Relaxed crystal structures

Sc2IrO5 (R-3m), relaxed in r2SCAN:
{"group": "R-3m", "cell": {"a": 3.172, "c": 38.532}, "sites": [["Sc", "6c", 0, 0, 0.1296], ["Ir", "3a", 0, 0, 0], ["O", "3b", 0, 0, 0.5], ["O", "6c", 0, 0, 0.2234], ["O", "6c", 0, 0, 0.3111]]}

Sc2IrO5 (C2/c), relaxed in r2SCAN:
{"group": "C2/c", "cell": {"a": 10.914, "b": 5.179, "c": 7.203, "beta": 112.93}, "sites": [["Ir", "4a", 0, 0, 0], ["Sc", "8f", 0.1336, 0.4856, 0.2296], ["O", "4e", 0, 0.8262, 0.25], ["O", "8f", 0.9219, 0.3406, 0.05], ["O", "8f", 0.8179, 0.8609, 0.8538]]}

Sc2IrO5 (Cc), relaxed in r2SCAN:
{"group": "Cc", "cell": {"a": 9.375, "b": 25.148, "c": 5.654, "beta": 124.13}, "sites": [["Sc", "4a", 0.6425, 0.2507, 0.9331], ["Sc", "4a", 0.3576, 0.251, 0.0736], ["Sc", "4a", 0.1414, 0.354, 0.9191], ["Sc", "4a", 0.8606, 0.3517, 0.077], ["Sc", "4a", 0.647, 0.3588, 0.44], ["Sc", "4a", 0.3516, 0.3585, 0.5613], ["Ir", "4a", -0.0028, 0.4576, 0.0006], ["Ir", "4a", 0.3313, 0.4571, -0.0027], ["Ir", "4a", 0.6635, 0.4569, -0.0079], ["O", "4a", 0.1032, 0.3228, 0.249], ["O", "4a", 0.7542, 0.3141, 0.2629], ["O", "4a", 0.4005, 0.3254, 0.2551], ["O", "4a", 0.7507, 0.2925, 0.7533], ["O", "4a", 0.3985, 0.2826, 0.7517], ["O", "4a", 0.101, 0.2799, 0.749], ["O", "4a", 0.9027, 0.4277, 0.2136], ["O", "4a", 0.5652, 0.4242, 0.1922], ["O", "4a", 0.2339, 0.4211, 0.2041], ["O", "4a", 0.9037, 0.3885, 0.7665], ["O", "4a", 0.5982, 0.389, 0.751], ["O", "4a", 0.2436, 0.3943, 0.74], ["O", "4a", 0.7591, 0.4875, 0.7863], ["O", "4a", 0.427, 0.4871, 0.7881], ["O", "4a", 0.0957, 0.4865, 0.7921]]}

Sc2IrO5 (Cmcm), relaxed in r2SCAN:
{"group": "Cmcm", "cell": {"a": 3.861, "b": 10.394, "c": 10.289}, "sites": [["Ir", "4c", 0, 0.1779, 0.25], ["Sc", "8f", 0, 0.1395, 0.5632], ["O", "4c", 0, 0.7344, 0.25], ["O", "8f", 0, 0.0475, 0.1141], ["O", "8f", 0, 0.299, 0.0853]]}

Sc2IrO5 (C2/c), relaxed in r2SCAN:
{"group": "C2/c", "cell": {"a": 15.287, "b": 5.192, "c": 5.493, "beta": 125.03}, "sites": [["Ir", "4c", 0.25, 0.25, 0], ["Sc", "8f", 0.9296, 0.7548, 0.9144], ["O", "4e", 0, 0.0514, 0.25], ["O", "8f", 0.0953, 0.6075, 0.266], ["O", "8f", 0.2113, 0.0596, 0.2481]]}

Sc2IrO5 (P-1), relaxed in r2SCAN:
{"group": "P-1", "cell": {"a": 7.868, "b": 5.332, "c": 5.664, "alpha": 63.44, "beta": 115.62, "gamma": 109.15}, "sites": [["Sc", "1a", 0, 0, 0], ["Sc", "1f", 0.5, 0, 0.5], ["Sc", "2i", 0.2078, 0.639, 0.9203], ["Ir", "2i", 0.2914, 0.3887, 0.5116], ["O", "2i", 0.0596, 0.2603, 0.2207], ["O", "2i", 0.1584, 0.3395, 0.7577], ["O", "2i", 0.2481, 0.7922, 0.252], ["O", "2i", 0.344, 0.9932, 0.7132], ["O", "2i", 0.4422, 0.4305, 0.2759]]}

Sc2IrO5 (P21/c), relaxed in r2SCAN:
{"group": "P2_1/c", "cell": {"a": 18.022, "b": 5.312, "c": 7.499, "beta": 94.68}, "sites": [["Ir", "4e", 0.9777, 0.2549, 0.086], ["Ir", "4e", 0.8373, 0.75, 0.5287], ["Sc", "4e", 0.8013, 0.2565, 0.7237], ["Sc", "4e", 0.6673, 0.2472, 0.9581], ["Sc", "4e", 0.6505, 0.7513, 0.159], ["Sc", "4e", 0.5127, 0.7493, 0.3993], ["O", "4e", 0.9761, 0.0903, 0.3397], ["O", "4e", 0.9319, 0.5701, 0.4808], ["O", "4e", 0.8841, 0.0707, 0.618], ["O", "4e", 0.8342, 0.6206, 0.7792], ["O", "4e", 0.7821, 0.0794, 0.9569], ["O", "4e", 0.7403, 0.5521, 0.0777], ["O", "4e", 0.6885, 0.1081, 0.2189], ["O", "4e", 0.626, 0.6005, 0.3963], ["O", "4e", 0.5793, 0.0489, 0.5325], ["O", "4e", 0.5339, 0.595, 0.6613]]}

Sc2IrO5 (P1), relaxed in r2SCAN:
{"group": "P1", "cell": {"a": 5.641, "b": 9.217, "c": 14.479, "alpha": 102.07, "beta": 94.99, "gamma": 92.77}, "sites": [["Ir", "1a", 0, 0, 0], ["Ir", "1a", 0.7053, 0.796, 0.1005], ["Ir", "1a", 0.4135, 0.5764, 0.1973], ["Ir", "1a", 0.1037, 0.3544, 0.2854], ["Ir", "1a", 0.5475, 0.1842, 0.1386], ["Ir", "1a", 0.2411, -0.0402, 0.2259], ["Ir", "1a", 0.9589, 0.7405, 0.3246], ["Ir", "1a", 0.6574, 0.5346, 0.4249], ["Sc", "1a", 0.7585, 0.1444, 0.3684], ["Sc", "1a", 0.2093, 0.0322, 0.444], ["Sc", "1a", 0.7935, 0.8616, 0.5255], ["Sc", "1a", 0.2546, 0.7407, 0.5883], ["Sc", "1a", 0.8521, 0.5773, 0.6767], ["Sc", "1a", 0.3042, 0.4579, 0.7453], ["Sc", "1a", 0.9091, 0.2892, 0.8358], ["Sc", "1a", 0.3564, 0.166, 0.904], ["Sc", "1a", 0.3065, 0.3644, 0.5245], ["Sc", "1a", 0.7553, 0.241, 0.5903], ["Sc", "1a", 0.3609, 0.0769, 0.6833], ["Sc", "1a", 0.8106, 0.9544, 0.7491], ["Sc", "1a", 0.4174, 0.7961, 0.8438], ["Sc", "1a", 0.8668, 0.6683, 0.8999], ["Sc", "1a", 0.4564, 0.5002, 0.9866], ["Sc", "1a", 0.9099, 0.3881, 0.0591], ["O", "1a", 0.2308, 0.0611, 0.1128], ["O", "1a", 0.9372, 0.8358, 0.2122], ["O", "1a", 0.6481, 0.6204, 0.3113], ["O", "1a", 0.3397, 0.4179, 0.3974], ["O", "1a", 0.0142, 0.212, 0.4981], ["O", "1a", 0.6983, 0.0373, 0.6213], ["O", "1a", 0.4378, 0.8619, 0.7135], ["O", "1a", 0.1195, 0.6479, 0.8069], ["O", "1a", 0.8038, 0.4646, 0.9315], ["O", "1a", 0.5503, 0.2864, 0.0226], ["O", "1a", 0.6886, 0.58, 0.1153], ["O", "1a", 0.3785, 0.3579, 0.2039], ["O", "1a", 0.0886, 0.1344, 0.3027], ["O", "1a", 0.8434, 0.9336, 0.4001], ["O", "1a", 0.5102, 0.7104, 0.4991], ["O", "1a", 0.1911, 0.5365, 0.6182], ["O", "1a", 0.9305, 0.3689, 0.7127], ["O", "1a", 0.6122, 0.1434, 0.8064], ["O", "1a", 0.2736, 0.9618, 0.9223], ["O", "1a", -0.0112, 0.7988, 0.0288], ["O", "1a", 0.7892, 0.8919, 0.877], ["O", "1a", 0.1003, 0.103, 0.7738], ["O", "1a", 0.4161, 0.2829, 0.6501], ["O", "1a", 0.6712, 0.4565, 0.5526], ["O", "1a", 0.9649, 0.671, 0.451], ["O", "1a", 0.2696, 0.8635, 0.3385], ["O", "1a", 0.5401, 0.0863, 0.248], ["O", "1a", 0.8652, 0.2994, 0.1733], ["O", "1a", 0.2045, 0.5236, 0.0766], ["O", "1a", 0.53, 0.7123, 0.9686], ["O", "1a", 0.2802, 0.3777, 0.866], ["O", "1a", 0.6074, 0.6041, 0.7781], ["O", "1a", 0.9141, 0.781, 0.6482], ["O", "1a", 0.1801, -0.0517, 0.5596], ["O", "1a", 0.5089, 0.1684, 0.4661], ["O", "1a", 0.8285, 0.3651, 0.3643], ["O", "1a", 0.1245, 0.5648, 0.2676], ["O", "1a", 0.4264, 0.7875, 0.174], ["O", "1a", 0.7216, 0.0098, 0.0793], ["O", "1a", 1.0248, 0.2091, 0.9649]]}

Sc2IrO5 (P1), relaxed in r2SCAN:
{"group": "P1", "cell": {"a": 9.375, "b": 12.675, "c": 5.652, "alpha": 93.99, "beta": 124.12, "gamma": 82.9}, "sites": [["Sc", "1a", 0.559, 0.501, 0.933], ["Sc", "1a", 0.0594, 0.4987, 0.4331], ["Sc", "1a", 0.2741, 0.5017, 0.0738], ["Sc", "1a", 0.7747, 0.4979, 0.5737], ["Sc", "1a", 0.0235, 0.7073, 0.9203], ["Sc", "1a", 0.5933, 0.292, 0.4197], ["Sc", "1a", 0.7427, 0.7034, 0.0764], ["Sc", "1a", 0.3108, 0.2965, 0.5763], ["Sc", "1a", 0.5272, 0.7174, 0.4394], ["Sc", "1a", 0.0997, 0.2823, 0.9389], ["Sc", "1a", 0.2327, 0.7173, 0.5624], ["Sc", "1a", 0.8051, 0.2826, 0.0625], ["Ir", "1a", 0.8451, 0.9138, 0.0005], ["Ir", "1a", 0.4827, 0.086, 0.4994], ["Ir", "1a", 0.1791, 0.9138, 0.9973], ["Ir", "1a", 0.8178, 0.0845, 0.4983], ["Ir", "1a", 0.5116, 0.9148, 0.9936], ["Ir", "1a", 0.1502, 0.0858, 0.4932], ["O", "1a", 0.9954, 0.6458, 0.2498], ["O", "1a", 0.5446, 0.3537, 0.75], ["O", "1a", 0.6493, 0.6278, 0.2624], ["O", "1a", 0.192, 0.3718, 0.7623], ["O", "1a", 0.2923, 0.6505, 0.2559], ["O", "1a", 0.8425, 0.3491, 0.7557], ["O", "1a", 0.6529, 0.5847, 0.7531], ["O", "1a", 0.1814, 0.4151, 0.253], ["O", "1a", 0.3045, 0.5653, 0.7521], ["O", "1a", 0.8263, 0.4344, 0.252], ["O", "1a", 0.0078, 0.5593, 0.7494], ["O", "1a", 0.5278, 0.44, 0.2492], ["O", "1a", 0.7598, 0.8553, 0.2142], ["O", "1a", 0.3787, 0.145, 0.7153], ["O", "1a", 0.4234, 0.8482, 0.1905], ["O", "1a", 0.0406, 0.1508, 0.6931], ["O", "1a", 0.0946, 0.8412, 0.2057], ["O", "1a", 0.7082, 0.1576, 0.7038], ["O", "1a", 0.7743, 0.7758, 0.7653], ["O", "1a", 0.3663, 0.224, 0.2651], ["O", "1a", 0.469, 0.7785, 0.751], ["O", "1a", 0.0619, 0.2216, 0.2505], ["O", "1a", 0.1113, 0.7887, 0.7406], ["O", "1a", 0.71, 0.2104, 0.2432], ["O", "1a", 0.6004, 0.9743, 0.7887], ["O", "1a", 0.2595, 0.024, 0.2919], ["O", "1a", 0.262, 0.9728, 0.7826], ["O", "1a", 0.9223, 0.027, 0.285], ["O", "1a", 0.9343, 0.974, 0.7956], ["O", "1a", 0.5886, 0.0267, 0.2887]]}

PtSc2O5 (Cc), no spin, relaxed in r2SCAN:
{"group": "Cc", "cell": {"a": 9.341, "b": 25.206, "c": 5.675, "beta": 123.99}, "sites": [["Sc", "4a", 0.6425, 0.2507, 0.9331], ["Sc", "4a", 0.3565, 0.2509, 0.0722], ["Sc", "4a", 0.1412, 0.353, 0.9205], ["Sc", "4a", 0.8591, 0.3515, 0.0747], ["Sc", "4a", 0.6463, 0.3594, 0.4373], ["Sc", "4a", 0.3511, 0.3582, 0.5611], ["Pt", "4a", -0.0072, 0.4571, -0.0106], ["Pt", "4a", 0.327, 0.4563, -0.0149], ["Pt", "4a", 0.6596, 0.4563, -0.0183], ["O", "4a", 0.1028, 0.3227, 0.2493], ["O", "4a", 0.7539, 0.3141, 0.2626], ["O", "4a", 0.4, 0.3254, 0.2544], ["O", "4a", 0.7503, 0.2925, 0.7527], ["O", "4a", 0.3981, 0.2824, 0.7506], ["O", "4a", 0.1003, 0.2794, 0.7486], ["O", "4a", 0.9016, 0.4284, 0.2118], ["O", "4a", 0.5667, 0.4253, 0.1952], ["O", "4a", 0.2318, 0.4218, 0.1992], ["O", "4a", 0.903, 0.387, 0.7642], ["O", "4a", 0.5982, 0.3873, 0.7512], ["O", "4a", 0.2412, 0.392, 0.7378], ["O", "4a", 0.7445, 0.4806, 0.7425], ["O", "4a", 0.4101, 0.4795, 0.7402], ["O", "4a", 0.0795, 0.4795, 0.7468]]}

PtSc2O5 (C2/c), no spin, relaxed in r2SCAN:
{"group": "C2/c", "cell": {"a": 10.997, "b": 5.17, "c": 7.192, "beta": 113.46}, "sites": [["Pt", "4a", 0, 0, 0], ["Sc", "8f", 0.1371, 0.4954, 0.2405], ["O", "4e", 0, 0.8133, 0.25], ["O", "8f", 0.9223, 0.3355, 0.0461], ["O", "8f", 0.8188, 0.8477, 0.8532]]}

Sc2IrO5 (C2/c), relaxed in HSE06:
{"group": "C2/c", "cell": {"a": 10.876, "b": 5.183, "c": 7.182, "beta": 113.02}, "sites": [["Ir", "4a", 0, 0, 0], ["Sc", "8f", 0.1336, 0.4864, 0.2304], ["O", "4e", 0, 0.8251, 0.25], ["O", "8f", 0.9226, 0.34, 0.0496], ["O", "8f", 0.819, 0.8606, 0.853]]}

Sc2IrO5 (Cc), relaxed in HSE06:
{"group": "Cc", "cell": {"a": 9.338, "b": 25.078, "c": 5.659, "beta": 123.97}, "sites": [["Sc", "4a", 0.6425, 0.2506, 0.9331], ["Sc", "4a", 0.3565, 0.2509, 0.0712], ["Sc", "4a", 0.1423, 0.3541, 0.9195], ["Sc", "4a", 0.8597, 0.3516, 0.0737], ["Sc", "4a", 0.6462, 0.3595, 0.4374], ["Sc", "4a", 0.3504, 0.3586, 0.5582], ["Ir", "4a", -0.0043, 0.4579, -0.005], ["Ir", "4a", 0.3305, 0.4572, -0.0066], ["Ir", "4a", 0.6625, 0.4572, -0.0123], ["O", "4a", 0.1029, 0.3228, 0.2481], ["O", "4a", 0.7541, 0.3142, 0.262], ["O", "4a", 0.4002, 0.3254, 0.2543], ["O", "4a", 0.7501, 0.2928, 0.7518], ["O", "4a", 0.398, 0.2827, 0.7502], ["O", "4a", 0.1005, 0.2798, 0.7477], ["O", "4a", 0.9009, 0.4275, 0.2053], ["O", "4a", 0.5642, 0.4239, 0.1876], ["O", "4a", 0.2318, 0.4211, 0.1983], ["O", "4a", 0.9048, 0.389, 0.767], ["O", "4a", 0.5973, 0.3898, 0.7489], ["O", "4a", 0.2447, 0.3945, 0.741], ["O", "4a", 0.7571, 0.4882, 0.778], ["O", "4a", 0.425, 0.4875, 0.7801], ["O", "4a", 0.0934, 0.487, 0.7834]]}

Sc2IrO5 (P2/m), relaxed in r2SCAN:
{"group": "P2/m", "cell": {"a": 6.516, "b": 3.161, "c": 18.002, "beta": 98.75}, "sites": [["Sc", "2m", 0.1184, 0, 0.2267], ["Sc", "2m", 0.1993, 0, 0.9128], ["Sc", "2n", 0.3112, 0.5, 0.0931], ["Sc", "2n", 0.3752, 0.5, 0.7666], ["Ir", "2m", 0.282, 0, 0.5885], ["Ir", "2n", 0.2163, 0.5, 0.411], ["O", "2m", 0.1175, 0, 0.1004], ["O", "2m", 0.1787, 0, 0.3412], ["O", "2m", 0.2507, 0, 0.479], ["O", "2m", 0.3071, 0, 0.7004], ["O", "2m", 0.464, 0, 0.8637], ["O", "2n", 0.0889, 0.5, 0.586], ["O", "2n", 0.1081, 0.5, 0.8148], ["O", "2n", 0.2746, 0.5, 0.9792], ["O", "2n", 0.3081, 0.5, 0.2177], ["O", "2n", 0.4773, 0.5, 0.5922]]}

Sc2IrO5 (P2/m), no spin, relaxed in r2SCAN:
{"group": "P2/m", "cell": {"a": 6.523, "b": 3.158, "c": 35.947, "beta": 98.83}, "sites": [["Sc", "2m", 0.1147, 0, 0.1137], ["Sc", "2m", 0.7989, 0, 0.0435], ["Sc", "2n", 0.3089, 0.5, 0.0468], ["Sc", "2n", 0.625, 0.5, 0.1168], ["Sc", "2n", 0.5419, 0.5, 0.2741], ["Sc", "2n", 0.224, 0.5, 0.2041], ["Sc", "2m", 0.7337, 0, 0.2071], ["Sc", "2m", 0.0481, 0, 0.2772], ["Ir", "2n", 0.1442, 0.5, 0.3665], ["Ir", "2m", 0.6422, 0, 0.3665], ["Ir", "2n", 0.7138, 0.5, 0.4554], ["Ir", "2m", 0.2135, 0, 0.4556], ["O", "2m", 0.1158, 0, 0.0505], ["O", "2m", 0.6992, 0, 0.1502], ["O", "2m", 0.534, 0, 0.0681], ["O", "2n", 0.8899, 0.5, 0.0923], ["O", "2n", 0.7258, 0.5, 0.0101], ["O", "2n", 0.3079, 0.5, 0.11], ["O", "2n", 0.5405, 0.5, 0.2109], ["O", "2n", 0.1163, 0.5, 0.3104], ["O", "2n", 0.9593, 0.5, 0.2286], ["O", "2m", 0.3153, 0, 0.2532], ["O", "2m", 0.1505, 0, 0.1707], ["O", "2m", 0.7314, 0, 0.2696], ["O", "2n", 0.6058, 0.5, 0.3316], ["O", "2n", 0.674, 0.5, 0.4007], ["O", "2m", 0.3372, 0, 0.3674], ["O", "2m", 0.9489, 0, 0.3651], ["O", "2n", 0.1824, 0.5, 0.4216], ["O", "2n", 0.2434, 0.5, 0.4898], ["O", "2m", 0.9065, 0, 0.4559], ["O", "2m", 0.521, 0, 0.4552]]}

Sc2IrO5 (Cm), relaxed in HSE06:
{"group": "Cm", "cell": {"a": 10.8, "b": 5.476, "c": 6.282, "beta": 97.46}, "sites": [["Sc", "2a", 0, 0, 0], ["Sc", "2a", 0.1039, 0, 0.5543], ["Sc", "2a", 0.394, 0, 0.7467], ["Sc", "2a", 0.7033, 0, 0.8069], ["Ir", "4b", 0.2973, 0.2721, 0.2776], ["O", "2a", 0.171, 0, 0.225], ["O", "2a", 0.4065, 0, 0.3905], ["O", "2a", 0.6663, 0, 0.1476], ["O", "2a", 0.9411, 0, 0.3347], ["O", "4b", 0.0479, 0.2454, 0.7744], ["O", "4b", 0.2505, 0.2487, 0.5805], ["O", "4b", 0.3473, 0.2614, 0.9765]]}
